Relaxed structures: Pt3Sc on amorphous SiO2

The learned potential PET-MAD made the oxide and the electrode by melting and quenching. DFT then relaxed the atoms toward forces of 0.1 eV/Å.

A periodic stack of oxide and electrode (O68Pt52Sc17Si34), relaxed in r2SCAN:
171
Lattice="10.5 0 0 0 10.5 0 0 0 24.4172" pbc="T T T"
Si 6.275 5.288 0.413
O 8.675 3.078 0.516
Si 3.561 6.38 0.469
O 2.737 4.985 0.747
O 5.119 9.991 0.671
Si 3.855 0.516 0.869
O 7.689 10.13 0.888
O 5.054 6.133 1.001
Si 0.047 7.515 0.956
O 8.917 7.559 1.002
O 0.413 5.94 1.1
O 0.679 3.213 1.167
O 2.537 10.178 1.274
O 2.991 7.578 1.362
Si 1.338 4.683 1.499
O 7.447 5.297 1.552
Si 9.71 2.681 1.678
O 9.54 1.089 2.106
O 4.087 1.563 2.11
Si 8.128 6.653 2.082
O 0.748 8.428 2.139
Si 2.333 8.824 2.109
Si 8.081 0.325 2.294
O 7.11 1.577 2.643
O 6.939 7.475 2.805
O 9.347 3.596 2.966
O 1.483 4.603 3.126
O 9.289 6.456 3.18
O 5.465 3.474 3.357
Si 4.285 2.314 3.518
O 3.131 9.114 3.537
O 7.821 9.786 3.565
Si 6.62 2.428 3.907
O 3.31 6.616 3.905
Si 7.101 8.408 4.095
O 2.882 2.681 4.208
Si 1.708 3.767 4.496
Si 3.928 8.044 4.474
O 5.359 1.508 4.615
Si 9.269 3.641 4.568
O 5.523 8.426 4.667
Si 9.499 6.603 4.761
O 7.85 2.854 4.866
O 0.585 6.99 4.936
O 0.279 3.1 5.062
Si 2.14 6.497 5.095
O 9.135 5.097 5.247
O 8.211 7.672 5.18
O 2.143 4.942 5.529
O 3.03 7.716 5.91
Sc 5.413 1.242 6.871
Pt 3.045 2.065 7.501
Sc 8.102 7.774 7.534
Pt 9.18 10.332 7.716
Sc 0.394 2.68 7.762
Pt 1.28 0.141 8.01
Pt 7.508 1.817 8.049
Sc 3.067 7.785 8.108
Pt 2.727 4.579 8.243
Pt 10.093 5.597 8.164
Pt 0.18 8.148 8.343
Pt 7.373 5.441 8.505
Pt 6.644 9.823 8.497
Pt 3.943 10.197 8.52
Pt 5.184 3.324 8.819
Pt 4.851 6.073 9.124
Pt 8.955 3.502 9.419
Pt 1.656 6.471 9.996
Sc 2.873 1.835 10.062
Pt 1.012 3.839 10.127
Pt 6.997 7.598 10.083
Sc 9.151 9.476 10.181
Pt 1.714 9.304 10.312
Pt 0.136 1.227 10.433
Pt 4.431 8.36 10.474
Pt 7.484 1.688 10.711
Sc 9.239 6.006 10.654
Pt 3.63 4.51 10.94
Pt 6.545 4.426 10.977
Pt 5.12 2.087 11.671
Sc 6.244 9.811 11.904
Pt 3.537 10.464 11.881
Sc 9.527 3.072 12.119
Pt 0.533 7.78 12.153
Sc 3.101 6.928 12.339
Pt 5.846 6.772 12.407
Pt 8.376 7.921 12.413
Pt 8.791 0.215 12.491
Pt 0.934 5 12.481
Pt 2.704 2.72 12.775
Sc 1.047 0.307 12.879
Pt 7.963 5.161 13.216
Pt 7.339 2.402 13.381
Sc 5.187 4.155 13.5
Pt 4.8 8.88 14.051
Pt 2.092 8.64 14.186
Sc 4.177 1.019 14.319
Pt 0.586 2.731 14.349
Pt 9.914 9.118 14.288
Pt 6.865 0.011 14.546
Sc 0.002 6.292 14.634
Pt 2.297 4.683 14.697
Pt 4.373 6.351 14.706
Sc 7.148 7.527 14.771
Pt 9.045 1.319 15.325
Pt 9.035 4.011 15.438
Pt 1.094 0.44 15.75
Pt 6.021 2.404 15.673
Pt 6.635 5.057 15.876
Pt 8.433 9.162 16.436
Pt 4.12 4.12 16.456
Pt 8.849 6.491 16.529
Pt 2.478 6.574 16.53
Pt 3.11 9.224 16.514
Pt 0.49 8.323 16.569
Pt 5.711 9.216 16.693
Pt 3.709 1.375 16.773
Sc 1.652 2.896 16.767
Sc 5.108 6.779 17.386
O 6.985 0.726 18.457
Si 6.352 9.716 18.843
O 9.072 2.17 18.999
O 1.411 2.39 19.091
O 5.933 6.729 19.103
Si 7.579 1.745 19.533
O 4.085 2.829 19.551
O 6.689 3.087 19.718
O 1.155 5.893 19.774
Si 10.401 2.337 19.852
O 7.477 9.067 20.008
Si 2.694 2.419 20.223
O 5.421 10.17 20.247
Si 5.305 3.4 20.475
O 10.263 3.764 20.632
Si 6.019 6.302 20.614
O 0.089 1.059 20.799
O 5.112 4.956 20.813
Si 1.04 4.713 20.942
O 2.924 7.516 20.896
O 7.613 0.984 21.002
Si 1.41 7.01 20.966
O 2.914 1.105 21.123
O 7.525 5.883 21.092
O 2.249 3.661 21.172
Si 6.801 10.045 21.157
O 0.459 8.274 21.278
O 5.409 7.472 21.603
O 5.162 2.644 21.928
O 1.115 5.838 22.127
Si 3.932 7.86 22.113
Si 10.457 0.783 22.376
O 3.649 9.416 22.523
Si 2.921 0.365 22.562
O 7.548 3.198 22.577
Si 8.162 6.051 22.556
O 8.824 7.5 22.595
Si 10.068 8.482 22.625
O 9.502 10.008 22.664
O 6.647 9.712 22.766
O 1.363 0.283 22.975
O 10.014 2.204 23.002
O 9.258 4.919 23.047
Si 6.123 2.784 23.207
Si 8.938 3.355 23.354
O 3.568 6.884 23.362
O 6.923 6.066 23.59
O 3.581 1.188 23.829
O 0.466 8.145 23.947
O 6.343 1.449 24.04
Si 6.473 10.373 24.239
O 5.7 3.87 24.335

A periodic stack of oxide and electrode (O68Pt52Sc17Si34), relaxed in r2SCAN:
171
Lattice="10.5 0 0 0 10.5 0 0 0 26.7235" pbc="T T T"
O 2.575 7.372 0.029
O 5.873 5.269 0.195
Si 3.8 8.358 0.38
Si 5.629 3.749 0.699
O 9.703 3.906 0.735
Si 0.593 4.747 0.843
Si 6.315 6.672 0.882
O 7.08 3.133 1.04
O 1.904 3.833 1.127
O 4.964 7.522 1.139
O 7.83 9.878 1.241
O 3.354 9.52 1.399
Si 8.572 3.187 1.648
O 2.898 1.547 1.861
O 9.073 1.675 1.868
O 4.514 3.725 1.899
Si 2.996 3.142 2.089
O 0.398 5.757 2.096
O 7.153 6.271 2.224
Si 8.664 0.194 2.334
Si 3.119 0.103 2.544
O 9.975 9.821 2.623
O 8.383 3.997 3.047
Si 7.813 5.455 3.461
O 1.899 10.13 3.488
O 4.372 0.251 3.573
O 2.608 3.44 3.634
Si 0.212 6.277 3.609
O 7.803 0.37 3.699
O 0.751 7.784 3.68
Si 0.517 9.358 3.75
O 9.13 6.23 4.033
O 5.157 7.462 4.169
O 6.586 5.244 4.543
O 1.187 5.447 4.609
O 0.405 1.722 4.865
Si 2.422 4.454 4.87
Si 5.234 6.022 4.961
O 3.866 5.197 5.069
Si 7.298 0.177 5.196
Si 4.391 0.4 5.187
O 10.406 9.695 5.226
O 6.944 9.1 5.441
O 5.91 0.994 5.479
Si 5.516 8.338 5.526
O 3.11 1.231 5.698
Si 10.171 0.636 5.909
O 4.36 9.407 5.853
Si 1.664 1.934 5.95
O 2.003 3.512 6.148
O 8.52 0.732 6.216
O 5.478 6.897 6.404
O 0.748 1.109 7.087
Pt 5.273 2.195 7.945
Pt 9.643 8.405 8.404
Sc 5.627 6.384 8.478
Sc 7.613 0.731 8.574
Pt 8.28 6.116 8.822
Pt 7.09 8.583 8.827
Pt 7.027 3.811 9.013
Pt 4.147 4.337 8.966
Pt 5.104 10.386 9.217
Sc 1.569 4.081 9.525
Pt 0.359 6.379 9.577
Pt 2.951 6.665 9.572
Pt 1.386 8.947 9.898
Pt 2.778 0.78 10.169
Pt 9.453 4.194 10.265
Pt 9.389 10.029 10.397
Pt 0.362 1.819 10.474
Sc 5.1 2.35 10.544
Pt 5.01 8.038 10.496
Pt 8.13 1.91 10.808
Sc 7.573 7.059 11.104
Pt 6.792 10.003 11.289
Pt 6.885 4.109 11.684
Sc 3.772 5.529 11.726
Pt 2.416 2.943 11.812
Pt 10.165 7.713 11.791
Pt 2.74 8.11 12.09
Pt 0.938 5.184 12.193
Sc 1.207 10.46 12.237
Pt 4.13 0.743 12.542
Pt 9.067 0.314 12.922
Sc 9.859 3.01 12.863
Pt 8.901 5.669 13.106
Sc 5.206 8.852 13.117
Sc 6.659 1.458 13.21
Pt 6.002 6.129 13.216
Pt 4.669 3.437 13.317
Pt 7.963 8.212 13.494
Sc 0.825 7.147 14.128
Pt 7.252 4.015 14.371
Pt 3.684 7.025 14.425
Sc 2.263 4.196 14.486
Pt 2.278 9.424 14.479
Pt 0.507 1.204 14.693
Pt 3.144 1.643 14.876
Pt 9.846 9.269 15.052
Pt 6.773 9.953 15.105
Pt 8.471 1.734 15.285
Pt 5.743 1.971 15.629
Pt 9.658 4.159 15.568
Pt 4.867 4.738 15.622
Pt 9.222 6.737 15.755
Sc 6.547 7.048 15.847
Sc 4.416 9.793 16.132
Pt 1.196 5.64 16.426
Pt 1.193 2.895 16.616
Pt 3.482 6.664 17.003
Pt 2.122 0.405 17.103
Sc 7.431 3.667 17.104
Pt 9.923 0.416 17.191
Pt 8.099 8.879 17.221
Sc 3.784 2.883 17.342
Sc 0.285 8.123 17.59
Pt 7.174 0.787 17.672
Pt 5.547 8.152 17.996
Pt 5.668 5.405 18.096
Pt 4.682 0.337 18.409
Pt 2.827 8.734 18.423
Pt 5.809 2.819 18.883
O 10.269 7.08 19.124
O 1.558 2.33 20.387
O 0.846 5.011 20.376
Si 1.694 9.011 20.365
Si 0.239 6.531 20.541
O 0.172 9.677 20.588
O 9.665 3.126 21.086
Si 0.711 3.57 21.073
O 1.417 7.542 21.126
O 2.624 10.213 21.09
Si 2.114 1.2 21.474
O 7.077 2.858 21.551
O 9.466 6.415 21.582
O 8.788 0.657 21.651
Si 8.578 2.229 21.861
Si 10.162 10.353 21.965
O 4.174 7.372 22.124
O 7.005 7.435 22.111
O 3.295 2.056 22.201
O 0.812 0.913 22.443
O 3.735 4.755 22.511
O 1.317 3.728 22.601
Si 8.249 6.501 22.628
Si 2.872 3.447 22.949
Si 5.609 7.705 22.882
O 7.555 5.09 22.996
Si 7.131 3.552 23.066
Si 3.844 6.192 23.247
O 9.907 9.323 23.166
O 8.463 2.658 23.461
O 5.635 9.201 23.473
O 5.828 3.258 23.942
O 5.27 6.536 24.027
O 8.81 7.126 24.023
O 2.613 6.297 24.287
Si 9.752 8.369 24.445
O 3.249 3.139 24.497
O 4.698 0.894 24.566
Si 4.702 2.482 24.806
Si 5.289 9.935 24.864
O 0.69 7.874 24.961
Si 1.693 6.763 25.534
O 4.246 9.032 25.708
O 9.09 9.172 25.691
O 6.632 10.064 25.738
O 0.849 5.536 26.184
O 4.992 2.76 26.35
Si 7.714 9.166 26.518
O 7.263 7.614 26.7

A periodic stack of oxide and electrode (O68Pt52Sc17Si34), relaxed in r2SCAN:
171
Lattice="10.5 0 0 0 10.5 0 0 0 27.5236" pbc="T T T"
O 4.619 1.337 0.252
O 7.613 8.26 0.941
O 2.354 0.195 1.094
Si 8.959 7.367 1.097
Si 6.125 8.84 1.138
Si 5.194 1.244 1.747
O 9.058 5.808 1.65
O 6.016 10.342 1.842
O 5.479 7.697 2.075
O 5.783 2.722 2.268
O 9.736 8.023 2.335
O 0.165 10.304 2.446
O 1.162 5.739 2.462
Si 1.681 0.367 2.569
O 3.404 4.253 2.581
O 3.884 1.5 2.767
Si 10.102 5.367 2.833
Si 4.366 3.05 3.094
O 10.034 3.77 3.095
O 1.296 1.848 3.175
Si 2.553 5.487 3.255
Si 9.799 9.276 3.321
O 3.517 6.777 3.377
Si 5.037 7.293 3.54
O 2.441 9.916 3.661
O 8.322 9.915 3.678
Si 0.075 2.537 3.998
O 9.716 6.037 4.277
O 5.924 6.163 4.348
O 9.268 1.689 4.444
O 5.296 8.617 4.46
O 4.512 3.342 4.668
O 10.409 8.835 4.737
O 2.144 5.188 4.794
Si 8.248 0.509 4.881
O 6.72 1.063 5.141
Si 2.64 10.095 5.264
O 3.872 0.688 5.376
O 0.769 3.025 5.391
Si 6.298 6.003 5.931
Si 9.501 6.189 5.851
Si 5.34 0.904 6.03
Si 1.487 4.327 5.978
Si 4.937 8.683 6.034
O 3.317 8.775 6.027
O 1.242 10.435 5.976
O 7.897 5.821 6.124
Si 4.429 3.582 6.255
O 8.834 10.28 6.259
Si 10.396 9.332 6.362
O 5.413 4.821 6.595
O 0.217 5.227 6.623
O 5.582 7.326 6.72
O 9.775 7.549 6.685
O 2.882 3.876 6.833
O 5.627 9.963 6.785
O 5.108 2.253 6.914
Sc 8.278 10.335 8.459
Pt 2.127 7.843 8.623
Pt 0.374 9.874 8.618
Sc 10.423 6.473 8.68
Sc 4.813 7.147 8.947
Pt 9.838 1.646 9.743
Sc 3.412 3.593 9.669
Pt 9.229 4.231 9.736
Pt 7.391 6.387 9.663
Pt 6.657 3.337 9.806
Pt 2.008 1.077 9.937
Pt 9.113 8.346 9.995
Pt 4.729 1.452 10.08
Pt 3.744 9.444 10.087
Pt 6.452 8.851 10.198
Pt 2.586 6.004 10.513
Pt 7.348 0.966 10.68
Pt 1.071 3.546 10.774
Pt 5.166 5.356 10.759
Sc 1.2 8.565 11.048
Pt 10.378 6.108 11.418
Pt 7.721 4.878 11.806
Pt 9.563 10.359 11.864
Sc 4.4 7.673 12.11
Pt 5.249 10.336 12.136
Sc 9.117 2.671 12.241
Sc 5.608 2.941 12.244
Sc 2.422 1.202 12.419
Sc 8.039 7.639 12.364
Pt 3.092 4.131 12.453
Pt 1.98 6.717 13.096
Pt 7.298 0.968 13.523
Pt 6.046 5.994 13.483
Pt 0.427 4.439 13.615
Pt 0.982 9.309 13.629
Pt 0.005 1.267 14.042
Pt 6.252 8.782 14.147
Pt 3.617 9.381 14.056
Pt 10.122 6.981 14.212
Pt 8.889 9.373 14.235
Pt 4.542 1.47 14.305
Pt 8.334 4.903 14.338
Pt 2.197 2.775 14.747
Pt 4.536 4.157 14.742
Pt 3.964 6.813 14.882
Sc 7 2.987 15.394
Sc 1.992 0.301 15.693
Pt 9.936 3.106 15.863
Pt 6.406 0.336 15.95
Sc 1.86 5.328 15.968
Sc 6.477 6.165 16.201
Pt 10.327 8.588 16.395
Pt 2.37 8.236 16.483
Pt 5.024 8.532 16.636
Pt 7.691 8.551 16.634
Sc 9.094 0.683 16.651
Pt 9.155 6.301 16.662
Sc 4.095 2.346 16.935
Pt 1.374 2.06 17.576
Pt 8.116 4.128 17.601
Pt 3.874 6.401 17.642
Pt 3.367 0.002 17.901
Pt 5.507 4.36 17.916
Pt 6.644 1.987 17.98
Pt 0.267 4.658 17.972
Pt 2.81 4.21 18.316
Pt 0.571 10.16 18.322
Pt 6.148 10.002 18.462
Sc 1.26 7.345 18.77
Si 9.51 9.709 19.92
O 7.764 9.744 20.111
O 1.903 8.165 20.436
O 9.433 8.263 20.827
O 6.882 7.235 20.913
O 9.926 0.363 20.994
Si 7.851 8.497 21.21
O 2.628 5.876 21.362
O 4.371 7.791 21.511
Si 2.752 7.498 21.599
O 5.164 5.246 21.662
Si 5.622 6.804 21.844
O 0.616 2.31 22.105
O 3.031 3.488 22.205
Si 3.657 4.971 22.228
Si 10.472 0.853 22.39
O 7.565 8.997 22.744
Si 1.626 3.207 22.973
O 2.343 7.717 23.186
O 1.02 10.411 23.272
O 0.838 4.574 23.415
O 6.061 7.033 23.401
O 9.345 0.743 23.614
O 3.687 5.55 23.762
Si 6.779 8.346 24.021
O 2.019 2.431 24.334
Si 2.898 6.811 24.43
Si 10.457 10.431 24.542
O 5.67 9.33 24.716
Si 0.54 5.148 24.911
O 9.761 6.158 24.916
O 10.184 8.936 25.09
O 7.818 7.9 25.185
O 1.751 6.132 25.358
O 3.775 7.702 25.453
Si 9.363 7.607 25.562
O 0.33 0.975 25.746
Si 1.211 2.358 25.727
O 0.431 3.802 25.872
Si 4.544 9.056 25.869
O 3.435 10.234 26.146
O 2.308 2.13 26.886
O 9.616 7.44 27.158
Si 3.141 0.82 27.33
O 5.333 8.861 27.274
